Relaxed structures from a DFT study of the reaction Si2H6(g) → Si2H5* + H* (dissociative adsorption; Si2H5 goes to the Ge atom and H to the Si atom) at two neighbouring rebonded atoms at a step's foot (bare Si and bare Ge) on otherwise H-covered Si(001)-2×1 with rebonded SB steps

They can include metastable forms and reference structures, such as a clean host or a free molecule. Learned potentials proposed many of the starting structures, and made any amorphous part.

A slab (GeH96Si205), relaxed in r2SCAN+rVV10 with the first 128 atoms held:
302
Lattice="15.3748 0 0 0 30.7495 0 0 0 25" pbc="T T F"
H 1.922 0.789 6
H 5.766 0.789 6
H 9.609 0.789 6
H 13.453 0.789 6
H 1.922 3.055 6
H 5.766 3.055 6
H 9.609 3.055 6
H 13.453 3.055 6
H 1.922 4.633 6
H 5.766 4.633 6
H 9.609 4.633 6
H 13.453 4.633 6
H 1.922 6.899 6
H 5.766 6.899 6
H 9.609 6.899 6
H 13.453 6.899 6
H 1.922 8.476 6
H 5.766 8.476 6
H 9.609 8.476 6
H 13.453 8.476 6
H 1.922 10.742 6
H 5.766 10.742 6
H 9.609 10.742 6
H 13.453 10.742 6
H 1.922 12.32 6
H 5.766 12.32 6
H 9.609 12.32 6
H 13.453 12.32 6
H 1.922 14.586 6
H 5.766 14.586 6
H 9.609 14.586 6
H 13.453 14.586 6
H 1.922 16.164 6
H 5.766 16.164 6
H 9.609 16.164 6
H 13.453 16.164 6
H 1.922 18.43 6
H 5.766 18.43 6
H 9.609 18.43 6
H 13.453 18.43 6
H 1.922 20.007 6
H 5.766 20.007 6
H 9.609 20.007 6
H 13.453 20.007 6
H 1.922 22.273 6
H 5.766 22.273 6
H 9.609 22.273 6
H 13.453 22.273 6
H 1.922 23.851 6
H 5.766 23.851 6
H 9.609 23.851 6
H 13.453 23.851 6
H 1.922 26.117 6
H 5.766 26.117 6
H 9.609 26.117 6
H 13.453 26.117 6
H 1.922 27.695 6
H 5.766 27.695 6
H 9.609 27.695 6
H 13.453 27.695 6
H 1.922 29.961 6
H 5.766 29.961 6
H 9.609 29.961 6
H 13.453 29.961 6
Si 1.922 1.922 6.968
Si 5.766 1.922 6.968
Si 9.609 1.922 6.968
Si 13.453 1.922 6.968
Si 1.922 5.766 6.968
Si 5.766 5.766 6.968
Si 9.609 5.766 6.968
Si 13.453 5.766 6.968
Si 1.922 9.609 6.968
Si 5.766 9.609 6.968
Si 9.609 9.609 6.968
Si 13.453 9.609 6.968
Si 1.922 13.453 6.968
Si 5.766 13.453 6.968
Si 9.609 13.453 6.968
Si 13.453 13.453 6.968
Si 1.922 17.297 6.968
Si 5.766 17.297 6.968
Si 9.609 17.297 6.968
Si 13.453 17.297 6.968
Si 1.922 21.14 6.968
Si 5.766 21.14 6.968
Si 9.609 21.14 6.968
Si 13.453 21.14 6.968
Si 1.922 24.984 6.968
Si 5.766 24.984 6.968
Si 9.609 24.984 6.968
Si 13.453 24.984 6.968
Si 1.922 28.828 6.968
Si 5.766 28.828 6.968
Si 9.609 28.828 6.968
Si 13.453 28.828 6.968
Si 0 1.922 8.327
Si 3.844 1.922 8.327
Si 7.687 1.922 8.327
Si 11.531 1.922 8.327
Si 0 5.766 8.327
Si 3.844 5.766 8.327
Si 7.687 5.766 8.327
Si 11.531 5.766 8.327
Si 0 9.609 8.327
Si 3.844 9.609 8.327
Si 7.687 9.609 8.327
Si 11.531 9.609 8.327
Si 0 13.453 8.327
Si 3.844 13.453 8.327
Si 7.687 13.453 8.327
Si 11.531 13.453 8.327
Si 0 17.297 8.327
Si 3.844 17.297 8.327
Si 7.687 17.297 8.327
Si 11.531 17.297 8.327
Si 0 21.14 8.327
Si 3.844 21.14 8.327
Si 7.687 21.14 8.327
Si 11.531 21.14 8.327
Si 0 24.984 8.327
Si 3.844 24.984 8.327
Si 7.687 24.984 8.327
Si 11.531 24.984 8.327
Si 0 28.828 8.327
Si 3.844 28.828 8.327
Si 7.687 28.828 8.327
Si 11.531 28.828 8.327
Si 0 3.844 9.629
Si 3.842 3.843 9.63
Si 7.69 3.844 9.63
Si 11.532 3.844 9.629
Si 3.857 11.523 9.619
Si 7.684 11.529 9.616
Si 11.564 11.527 9.617
Si 15.338 11.527 9.624
Si 3.863 26.91 9.615
Si 7.668 26.911 9.615
Si 11.551 26.911 9.615
Si 15.355 26.911 9.615
Si 3.864 15.381 9.668
Si 7.665 15.381 9.667
Si 11.56 15.381 9.669
Si 15.345 15.38 9.669
Si 3.875 19.218 9.711
Si 7.654 19.219 9.71
Si 11.564 19.219 9.71
Si 15.341 19.219 9.71
Si 3.868 23.056 9.669
Si 7.662 23.057 9.668
Si 11.556 23.057 9.668
Si 15.35 23.057 9.668
Si 3.837 7.716 9.79
Si 7.691 7.714 9.788
Si 11.542 7.715 9.793
Si 15.365 7.718 9.797
Si -0.001 30.719 9.793
Si 3.846 30.719 9.794
Si 7.685 30.719 9.794
Si 11.533 30.719 9.794
Si 1.921 3.843 10.944
Si 5.766 3.839 10.942
Si 9.612 3.844 10.946
Si 13.454 3.844 10.944
Si 1.913 11.495 10.869
Si 9.624 11.508 10.876
Si 1.922 26.939 10.869
Si 9.609 26.941 10.868
Si 5.777 11.588 10.954
Si 13.443 11.562 10.989
Si 1.917 15.379 10.953
Si 9.612 15.386 10.951
Si 1.92 19.218 11.006
Si 9.609 19.222 11.004
Si 1.921 23.056 10.953
Si 9.609 23.058 10.952
Si 5.765 26.857 10.957
Si 13.453 26.857 10.957
Si 5.765 15.437 11.066
Si 13.452 15.415 11.08
Si 5.765 23.01 11.072
Si 13.453 23.009 11.072
Si 1.918 7.758 11.234
Si 5.765 7.756 11.226
Si 9.611 7.757 11.221
Si 5.765 19.221 11.173
Si 13.453 19.217 11.173
Si 1.922 30.678 11.234
Si 5.766 30.658 11.245
Si 9.609 30.678 11.232
Si 13.454 30.657 11.243
Si 13.453 7.799 11.26
Si 1.909 13.392 12.162
Si 9.654 13.408 12.169
Si 1.921 25.043 12.161
Si 9.609 25.045 12.16
Si 5.754 13.481 12.334
Si 1.918 17.268 12.303
Si 9.613 17.275 12.302
Si 1.921 21.167 12.304
Si 9.609 21.171 12.303
Si 5.765 24.967 12.338
Si 13.453 24.967 12.338
Si 1.921 2.009 12.428
Si 5.766 2.002 12.427
Si 9.61 2.007 12.427
Si 13.456 2 12.422
Si 1.92 5.678 12.428
Si 5.764 5.677 12.426
Si 9.616 5.682 12.43
Si 13.455 5.69 12.419
Si 13.427 13.463 12.356
Si 1.908 9.848 12.526
Si 5.726 9.848 12.546
Si 9.741 9.832 12.509
Si 1.922 28.588 12.525
Si 9.609 28.589 12.524
Si 13.381 9.879 12.605
Si 5.763 17.275 12.557
Si 13.451 17.27 12.552
Si 5.765 21.166 12.556
Si 13.452 21.165 12.555
Si 5.765 28.557 12.559
Si 13.454 28.558 12.558
Si 7.76 10.707 13.429
Si 7.76 13.2 13.535
Si 3.845 2.636 13.642
Si 7.688 2.637 13.641
Si 11.536 2.629 13.636
Si 15.373 2.638 13.641
Si 3.842 5.047 13.641
Si 7.689 5.049 13.637
Si 11.542 5.038 13.636
Si 15.37 5.049 13.64
Si 0.049 13.121 13.568
Si 3.773 13.142 13.565
Si 11.467 13.11 13.623
Si 0.062 25.303 13.567
Si 3.781 25.303 13.567
Si 7.75 25.305 13.566
Si 11.468 25.306 13.566
Si 3.804 10.648 13.736
Si 15.371 10.615 13.731
Si 0.024 27.802 13.736
Si 3.819 27.802 13.736
Si 7.711 27.803 13.736
Si 11.507 27.804 13.735
Si 0.112 17.178 13.803
Si 3.725 17.182 13.803
Si 7.804 17.193 13.8
Si 11.416 17.195 13.805
Si 0.115 21.256 13.803
Si 3.727 21.257 13.803
Si 7.803 21.261 13.802
Si 11.415 21.264 13.802
Ge 11.493 10.505 14.145
H 9.917 7.64 14.871
Si 0.703 15.06 14.897
Si 3.124 15.072 14.902
Si 8.425 15.097 14.913
Si 10.844 15.082 14.891
Si 0.711 23.369 14.9
Si 3.131 23.37 14.9
Si 8.399 23.374 14.901
Si 10.82 23.375 14.9
H -0.001 2.11 15.038
H 3.845 2.111 15.04
H 7.688 2.118 15.042
H 11.535 2.106 15.035
H 11.551 5.54 15.044
H 3.847 5.574 15.039
H 7.679 5.576 15.036
H 15.372 5.574 15.038
Si 0.712 19.217 14.979
Si 3.127 19.219 14.98
Si 8.405 19.228 14.982
Si 10.819 19.23 14.979
H 0.05 10.14 15.147
H 3.82 10.146 15.143
H 7.818 10.088 15.069
H 0.039 28.293 15.146
H 3.804 28.293 15.146
H 7.727 28.294 15.145
H 11.491 28.296 15.145
Si 9.889 8.055 16.294
H 0.226 15.069 16.313
H 3.614 15.067 16.314
H 7.911 15.069 16.316
H 11.304 15.109 16.314
H 0.226 23.37 16.313
H 3.616 23.37 16.313
H 7.913 23.373 16.313
H 11.305 23.374 16.313
Si 8.566 9.978 16.448
H 0.22 19.219 16.389
H 3.622 19.218 16.39
H 7.907 19.225 16.39
H 11.312 19.23 16.389
H 9.224 11.288 16.638
H 11.243 8.341 16.817
H 9.244 6.977 17.092
H 7.373 9.877 17.328

A slab (GeH96Si205), relaxed in r2SCAN+rVV10 with the first 128 atoms held:
302
Lattice="15.3748 0 0 0 30.7495 0 0 0 25" pbc="T T F"
H 1.922 0.789 6
H 5.766 0.789 6
H 9.609 0.789 6
H 13.453 0.789 6
H 1.922 3.055 6
H 5.766 3.055 6
H 9.609 3.055 6
H 13.453 3.055 6
H 1.922 4.633 6
H 5.766 4.633 6
H 9.609 4.633 6
H 13.453 4.633 6
H 1.922 6.899 6
H 5.766 6.899 6
H 9.609 6.899 6
H 13.453 6.899 6
H 1.922 8.476 6
H 5.766 8.476 6
H 9.609 8.476 6
H 13.453 8.476 6
H 1.922 10.742 6
H 5.766 10.742 6
H 9.609 10.742 6
H 13.453 10.742 6
H 1.922 12.32 6
H 5.766 12.32 6
H 9.609 12.32 6
H 13.453 12.32 6
H 1.922 14.586 6
H 5.766 14.586 6
H 9.609 14.586 6
H 13.453 14.586 6
H 1.922 16.164 6
H 5.766 16.164 6
H 9.609 16.164 6
H 13.453 16.164 6
H 1.922 18.43 6
H 5.766 18.43 6
H 9.609 18.43 6
H 13.453 18.43 6
H 1.922 20.007 6
H 5.766 20.007 6
H 9.609 20.007 6
H 13.453 20.007 6
H 1.922 22.273 6
H 5.766 22.273 6
H 9.609 22.273 6
H 13.453 22.273 6
H 1.922 23.851 6
H 5.766 23.851 6
H 9.609 23.851 6
H 13.453 23.851 6
H 1.922 26.117 6
H 5.766 26.117 6
H 9.609 26.117 6
H 13.453 26.117 6
H 1.922 27.695 6
H 5.766 27.695 6
H 9.609 27.695 6
H 13.453 27.695 6
H 1.922 29.961 6
H 5.766 29.961 6
H 9.609 29.961 6
H 13.453 29.961 6
Si 1.922 1.922 6.968
Si 5.766 1.922 6.968
Si 9.609 1.922 6.968
Si 13.453 1.922 6.968
Si 1.922 5.766 6.968
Si 5.766 5.766 6.968
Si 9.609 5.766 6.968
Si 13.453 5.766 6.968
Si 1.922 9.609 6.968
Si 5.766 9.609 6.968
Si 9.609 9.609 6.968
Si 13.453 9.609 6.968
Si 1.922 13.453 6.968
Si 5.766 13.453 6.968
Si 9.609 13.453 6.968
Si 13.453 13.453 6.968
Si 1.922 17.297 6.968
Si 5.766 17.297 6.968
Si 9.609 17.297 6.968
Si 13.453 17.297 6.968
Si 1.922 21.14 6.968
Si 5.766 21.14 6.968
Si 9.609 21.14 6.968
Si 13.453 21.14 6.968
Si 1.922 24.984 6.968
Si 5.766 24.984 6.968
Si 9.609 24.984 6.968
Si 13.453 24.984 6.968
Si 1.922 28.828 6.968
Si 5.766 28.828 6.968
Si 9.609 28.828 6.968
Si 13.453 28.828 6.968
Si 0 1.922 8.327
Si 3.844 1.922 8.327
Si 7.687 1.922 8.327
Si 11.531 1.922 8.327
Si 0 5.766 8.327
Si 3.844 5.766 8.327
Si 7.687 5.766 8.327
Si 11.531 5.766 8.327
Si 0 9.609 8.327
Si 3.844 9.609 8.327
Si 7.687 9.609 8.327
Si 11.531 9.609 8.327
Si 0 13.453 8.327
Si 3.844 13.453 8.327
Si 7.687 13.453 8.327
Si 11.531 13.453 8.327
Si 0 17.297 8.327
Si 3.844 17.297 8.327
Si 7.687 17.297 8.327
Si 11.531 17.297 8.327
Si 0 21.14 8.327
Si 3.844 21.14 8.327
Si 7.687 21.14 8.327
Si 11.531 21.14 8.327
Si 0 24.984 8.327
Si 3.844 24.984 8.327
Si 7.687 24.984 8.327
Si 11.531 24.984 8.327
Si 0 28.828 8.327
Si 3.844 28.828 8.327
Si 7.687 28.828 8.327
Si 11.531 28.828 8.327
Si 0.002 3.843 9.628
Si 3.843 3.844 9.63
Si 7.691 3.844 9.631
Si 11.533 3.844 9.629
Si 3.851 11.526 9.614
Si 7.685 11.529 9.618
Si 11.557 11.525 9.622
Si 15.335 11.527 9.623
Si 3.863 26.911 9.615
Si 7.668 26.911 9.615
Si 11.551 26.911 9.615
Si 15.355 26.911 9.615
Si 3.863 15.381 9.668
Si 7.665 15.381 9.668
Si 11.56 15.381 9.669
Si 15.345 15.38 9.668
Si 3.875 19.219 9.711
Si 7.654 19.219 9.71
Si 11.565 19.219 9.71
Si 15.341 19.219 9.71
Si 3.868 23.057 9.669
Si 7.662 23.057 9.668
Si 11.556 23.057 9.668
Si 15.35 23.057 9.668
Si 3.837 7.715 9.79
Si 7.694 7.715 9.789
Si 11.543 7.715 9.795
Si 15.365 7.718 9.797
Si 0 30.718 9.793
Si 3.846 30.719 9.794
Si 7.685 30.719 9.793
Si 11.534 30.719 9.793
Si 1.922 3.843 10.945
Si 5.767 3.841 10.943
Si 9.613 3.843 10.947
Si 13.456 3.843 10.943
Si 1.91 11.495 10.868
Si 9.618 11.497 10.893
Si 5.77 11.593 10.942
Si 1.922 26.94 10.869
Si 9.609 26.94 10.868
Si 13.44 11.561 10.989
Si 1.917 15.379 10.952
Si 9.611 15.383 10.952
Si 1.92 19.218 11.006
Si 9.609 19.222 11.003
Si 1.921 23.056 10.953
Si 9.609 23.058 10.951
Si 5.765 26.857 10.957
Si 13.453 26.856 10.957
Si 5.764 15.439 11.065
Si 13.452 15.415 11.08
Si 5.765 23.01 11.072
Si 13.453 23.009 11.072
Si 1.918 7.759 11.234
Si 5.766 7.759 11.223
Si 9.613 7.757 11.227
Si 5.765 19.221 11.173
Si 13.453 19.218 11.173
Si 1.922 30.678 11.234
Si 5.766 30.658 11.244
Si 9.609 30.676 11.231
Si 13.456 30.655 11.241
Si 13.455 7.802 11.261
Si 1.907 13.392 12.161
Si 9.657 13.405 12.174
Si 1.921 25.043 12.161
Si 9.609 25.044 12.16
Si 5.751 13.481 12.33
Si 1.918 17.268 12.303
Si 9.613 17.274 12.301
Si 1.921 21.167 12.303
Si 9.609 21.171 12.302
Si 5.765 24.967 12.338
Si 13.453 24.966 12.338
Si 1.923 2.009 12.428
Si 5.766 2.002 12.427
Si 9.612 2.004 12.425
Si 13.459 1.998 12.419
Si 1.921 5.679 12.428
Si 5.765 5.68 12.426
Si 9.621 5.679 12.433
Si 13.458 5.689 12.415
Si 13.424 13.463 12.356
Si 1.909 9.848 12.527
Si 9.751 9.822 12.538
Si 5.727 9.858 12.527
Si 1.922 28.588 12.525
Si 9.609 28.588 12.524
Si 13.378 9.882 12.606
Si 5.763 17.277 12.557
Si 13.451 17.271 12.552
Si 5.764 21.167 12.556
Si 13.452 21.165 12.554
Si 5.765 28.557 12.559
Si 13.454 28.557 12.558
Si 7.754 10.71 13.415
Si 7.758 13.21 13.533
Si -0.001 2.637 13.64
Si 3.846 2.637 13.642
Si 7.689 2.633 13.639
Si 11.539 2.623 13.633
Si 3.844 5.048 13.641
Si 7.691 5.045 13.632
Si 11.549 5.029 13.635
Si 15.371 5.048 13.639
Si 0.047 13.121 13.566
Si 3.772 13.143 13.564
Si 11.469 13.109 13.63
Si 0.062 25.303 13.567
Si 3.781 25.303 13.567
Si 7.75 25.305 13.566
Si 11.469 25.306 13.566
Si 3.81 10.649 13.73
Si 15.371 10.614 13.73
Si 0.024 27.801 13.736
Si 3.82 27.802 13.736
Si 7.711 27.803 13.736
Si 11.508 27.804 13.735
Si 0.111 17.178 13.803
Si 3.724 17.182 13.803
Si 7.804 17.196 13.798
Si 11.416 17.197 13.805
Si 0.114 21.256 13.803
Si 3.727 21.257 13.803
Si 7.803 21.262 13.802
Si 11.415 21.265 13.802
Ge 11.506 10.5 14.178
H 10.05 7.538 14.95
Si 0.702 15.059 14.895
Si 3.123 15.072 14.902
Si 8.426 15.104 14.914
Si 10.844 15.085 14.891
Si 0.711 23.369 14.9
Si 3.131 23.37 14.9
Si 8.399 23.374 14.901
Si 10.82 23.375 14.899
H -0.001 2.11 15.038
H 3.847 2.113 15.041
H 7.689 2.116 15.041
H 11.537 2.101 15.033
H 11.568 5.522 15.044
H 3.85 5.577 15.039
H 7.678 5.567 15.035
H 15.372 5.573 15.037
Si 0.712 19.216 14.979
Si 3.126 19.219 14.98
Si 8.405 19.23 14.981
Si 10.819 19.231 14.978
H 0.051 10.141 15.146
H 3.838 10.144 15.137
H 7.869 10.292 15.144
H 0.039 28.293 15.146
H 3.804 28.294 15.146
H 7.727 28.295 15.145
H 11.491 28.296 15.144
H 6.494 8.331 15.403
Si 7.585 9.072 16.079
Si 9.567 7.855 16.312
H 0.226 15.068 16.312
H 3.614 15.066 16.313
H 7.908 15.077 16.315
H 11.302 15.114 16.314
H 0.226 23.37 16.313
H 3.616 23.37 16.313
H 7.913 23.373 16.313
H 11.305 23.374 16.312
H 0.22 19.219 16.389
H 3.621 19.218 16.39
H 7.907 19.226 16.39
H 11.312 19.231 16.389
H 9.217 6.602 17.032
H 10.553 8.633 17.091
H 7.065 9.741 17.297

A slab (GeH96Si205), relaxed in r2SCAN+rVV10 with the first 128 atoms held:
302
Lattice="15.3748 0 0 0 30.7495 0 0 0 25" pbc="T T F"
H 1.922 0.789 6
H 5.766 0.789 6
H 9.609 0.789 6
H 13.453 0.789 6
H 1.922 3.055 6
H 5.766 3.055 6
H 9.609 3.055 6
H 13.453 3.055 6
H 1.922 4.633 6
H 5.766 4.633 6
H 9.609 4.633 6
H 13.453 4.633 6
H 1.922 6.899 6
H 5.766 6.899 6
H 9.609 6.899 6
H 13.453 6.899 6
H 1.922 8.476 6
H 5.766 8.476 6
H 9.609 8.476 6
H 13.453 8.476 6
H 1.922 10.742 6
H 5.766 10.742 6
H 9.609 10.742 6
H 13.453 10.742 6
H 1.922 12.32 6
H 5.766 12.32 6
H 9.609 12.32 6
H 13.453 12.32 6
H 1.922 14.586 6
H 5.766 14.586 6
H 9.609 14.586 6
H 13.453 14.586 6
H 1.922 16.164 6
H 5.766 16.164 6
H 9.609 16.164 6
H 13.453 16.164 6
H 1.922 18.43 6
H 5.766 18.43 6
H 9.609 18.43 6
H 13.453 18.43 6
H 1.922 20.007 6
H 5.766 20.007 6
H 9.609 20.007 6
H 13.453 20.007 6
H 1.922 22.273 6
H 5.766 22.273 6
H 9.609 22.273 6
H 13.453 22.273 6
H 1.922 23.851 6
H 5.766 23.851 6
H 9.609 23.851 6
H 13.453 23.851 6
H 1.922 26.117 6
H 5.766 26.117 6
H 9.609 26.117 6
H 13.453 26.117 6
H 1.922 27.695 6
H 5.766 27.695 6
H 9.609 27.695 6
H 13.453 27.695 6
H 1.922 29.961 6
H 5.766 29.961 6
H 9.609 29.961 6
H 13.453 29.961 6
Si 1.922 1.922 6.968
Si 5.766 1.922 6.968
Si 9.609 1.922 6.968
Si 13.453 1.922 6.968
Si 1.922 5.766 6.968
Si 5.766 5.766 6.968
Si 9.609 5.766 6.968
Si 13.453 5.766 6.968
Si 1.922 9.609 6.968
Si 5.766 9.609 6.968
Si 9.609 9.609 6.968
Si 13.453 9.609 6.968
Si 1.922 13.453 6.968
Si 5.766 13.453 6.968
Si 9.609 13.453 6.968
Si 13.453 13.453 6.968
Si 1.922 17.297 6.968
Si 5.766 17.297 6.968
Si 9.609 17.297 6.968
Si 13.453 17.297 6.968
Si 1.922 21.14 6.968
Si 5.766 21.14 6.968
Si 9.609 21.14 6.968
Si 13.453 21.14 6.968
Si 1.922 24.984 6.968
Si 5.766 24.984 6.968
Si 9.609 24.984 6.968
Si 13.453 24.984 6.968
Si 1.922 28.828 6.968
Si 5.766 28.828 6.968
Si 9.609 28.828 6.968
Si 13.453 28.828 6.968
Si 0 1.922 8.327
Si 3.844 1.922 8.327
Si 7.687 1.922 8.327
Si 11.531 1.922 8.327
Si 0 5.766 8.327
Si 3.844 5.766 8.327
Si 7.687 5.766 8.327
Si 11.531 5.766 8.327
Si 0 9.609 8.327
Si 3.844 9.609 8.327
Si 7.687 9.609 8.327
Si 11.531 9.609 8.327
Si 0 13.453 8.327
Si 3.844 13.453 8.327
Si 7.687 13.453 8.327
Si 11.531 13.453 8.327
Si 0 17.297 8.327
Si 3.844 17.297 8.327
Si 7.687 17.297 8.327
Si 11.531 17.297 8.327
Si 0 21.14 8.327
Si 3.844 21.14 8.327
Si 7.687 21.14 8.327
Si 11.531 21.14 8.327
Si 0 24.984 8.327
Si 3.844 24.984 8.327
Si 7.687 24.984 8.327
Si 11.531 24.984 8.327
Si 0 28.828 8.327
Si 3.844 28.828 8.327
Si 7.687 28.828 8.327
Si 11.531 28.828 8.327
Si 0 3.844 9.629
Si 3.842 3.844 9.63
Si 7.689 3.844 9.63
Si 11.532 3.844 9.629
Si 3.856 11.524 9.618
Si 7.685 11.529 9.617
Si 11.562 11.526 9.619
Si 15.338 11.527 9.623
Si 3.863 26.911 9.616
Si 7.668 26.911 9.615
Si 11.551 26.911 9.615
Si 15.355 26.911 9.615
Si 3.863 15.381 9.668
Si 7.665 15.381 9.668
Si 11.56 15.381 9.669
Si 15.345 15.38 9.669
Si 3.875 19.219 9.711
Si 7.654 19.219 9.71
Si 11.564 19.219 9.71
Si 15.341 19.219 9.71
Si 3.868 23.057 9.669
Si 7.662 23.057 9.668
Si 11.556 23.057 9.668
Si 15.35 23.057 9.668
Si 3.837 7.715 9.79
Si 7.692 7.715 9.788
Si 11.541 7.715 9.794
Si 15.366 7.718 9.796
Si 3.845 30.719 9.794
Si 7.685 30.719 9.794
Si 11.534 30.719 9.794
Si 15.373 30.719 9.793
Si 1.921 3.843 10.944
Si 5.766 3.839 10.942
Si 9.611 3.844 10.945
Si 13.454 3.844 10.944
Si 1.912 11.495 10.869
Si 9.623 11.504 10.881
Si 1.922 26.939 10.869
Si 9.609 26.941 10.868
Si 5.775 11.59 10.95
Si 13.443 11.563 10.987
Si 1.917 15.379 10.953
Si 9.612 15.385 10.951
Si 1.92 19.218 11.006
Si 9.609 19.222 11.004
Si 1.921 23.056 10.953
Si 9.609 23.058 10.952
Si 5.765 26.857 10.957
Si 13.453 26.857 10.957
Si 5.764 15.438 11.065
Si 13.452 15.415 11.081
Si 5.765 23.01 11.072
Si 13.453 23.009 11.072
Si 1.918 7.758 11.233
Si 5.766 7.756 11.225
Si 9.611 7.758 11.225
Si 5.765 19.221 11.173
Si 13.453 19.217 11.173
Si 1.922 30.678 11.234
Si 5.765 30.658 11.244
Si 9.609 30.678 11.232
Si 13.454 30.657 11.243
Si 13.455 7.799 11.258
Si 1.908 13.392 12.162
Si 9.654 13.406 12.17
Si 1.921 25.043 12.161
Si 9.609 25.045 12.161
Si 5.752 13.483 12.331
Si 1.918 17.268 12.303
Si 9.613 17.274 12.302
Si 1.921 21.167 12.304
Si 9.609 21.171 12.303
Si 5.765 24.967 12.338
Si 13.453 24.967 12.337
Si 1.921 2.009 12.428
Si 5.765 2.001 12.426
Si 9.61 2.007 12.426
Si 13.456 2.001 12.423
Si 1.92 5.678 12.428
Si 5.764 5.677 12.426
Si 9.615 5.681 12.429
Si 13.455 5.691 12.418
Si 13.427 13.462 12.357
Si 1.91 9.847 12.526
Si 9.746 9.831 12.52
Si 5.726 9.85 12.54
Si 1.922 28.588 12.525
Si 9.609 28.589 12.525
Si 13.386 9.878 12.598
Si 5.763 17.276 12.557
Si 13.451 17.271 12.552
Si 5.764 21.166 12.556
Si 13.452 21.165 12.554
Si 5.765 28.557 12.559
Si 13.453 28.558 12.559
Si 7.757 10.712 13.428
Si 7.758 13.202 13.533
Si 3.845 2.636 13.641
Si 7.687 2.635 13.639
Si 11.535 2.631 13.637
Si 15.373 2.638 13.641
Si 3.842 5.047 13.641
Si 7.689 5.047 13.636
Si 11.541 5.04 13.636
Si 15.37 5.049 13.639
Si 0.049 13.121 13.567
Si 3.773 13.143 13.565
Si 11.468 13.108 13.626
Si 0.062 25.303 13.567
Si 3.781 25.303 13.567
Si 7.749 25.305 13.566
Si 11.469 25.306 13.566
Si 3.806 10.648 13.735
Si 15.373 10.614 13.729
Si 0.023 27.802 13.736
Si 3.819 27.802 13.736
Si 7.711 27.803 13.736
Si 11.507 27.804 13.735
Si 0.112 17.178 13.803
Si 3.725 17.182 13.803
Si 7.804 17.194 13.799
Si 11.416 17.195 13.805
Si 0.114 21.256 13.803
Si 3.727 21.257 13.803
Si 7.802 21.262 13.802
Si 11.415 21.264 13.803
Ge 11.51 10.499 14.149
H 9.894 7.67 14.917
Si 0.703 15.059 14.896
Si 3.124 15.072 14.902
Si 8.425 15.098 14.912
Si 10.843 15.082 14.891
Si 0.711 23.369 14.9
Si 3.131 23.37 14.9
Si 8.399 23.374 14.9
Si 10.82 23.375 14.9
H -0.001 2.111 15.039
H 3.845 2.111 15.04
H 7.685 2.109 15.037
H 11.533 2.108 15.036
H 11.547 5.547 15.042
H 3.847 5.574 15.039
H 7.681 5.573 15.036
H 15.371 5.575 15.038
Si 0.712 19.217 14.979
Si 3.126 19.219 14.98
Si 8.404 19.228 14.981
Si 10.819 19.23 14.978
H 0.049 10.138 15.145
H 3.826 10.145 15.141
H 7.71 10.071 15.059
H 0.039 28.293 15.146
H 3.804 28.293 15.146
H 7.727 28.295 15.145
H 11.491 28.296 15.145
Si 9.818 8.118 16.327
H 0.227 15.068 16.312
H 3.614 15.067 16.314
H 7.911 15.07 16.315
H 11.301 15.109 16.314
H 0.227 23.369 16.314
H 3.615 23.369 16.314
H 7.914 23.373 16.314
H 11.304 23.373 16.313
Si 8.533 10.071 16.397
H 9.221 11.379 16.44
H 0.22 19.219 16.39
H 3.621 19.218 16.39
H 7.907 19.224 16.39
H 11.31 19.23 16.389
H 11.155 8.382 16.903
H 9.109 7.082 17.125
H 7.388 10.068 17.344
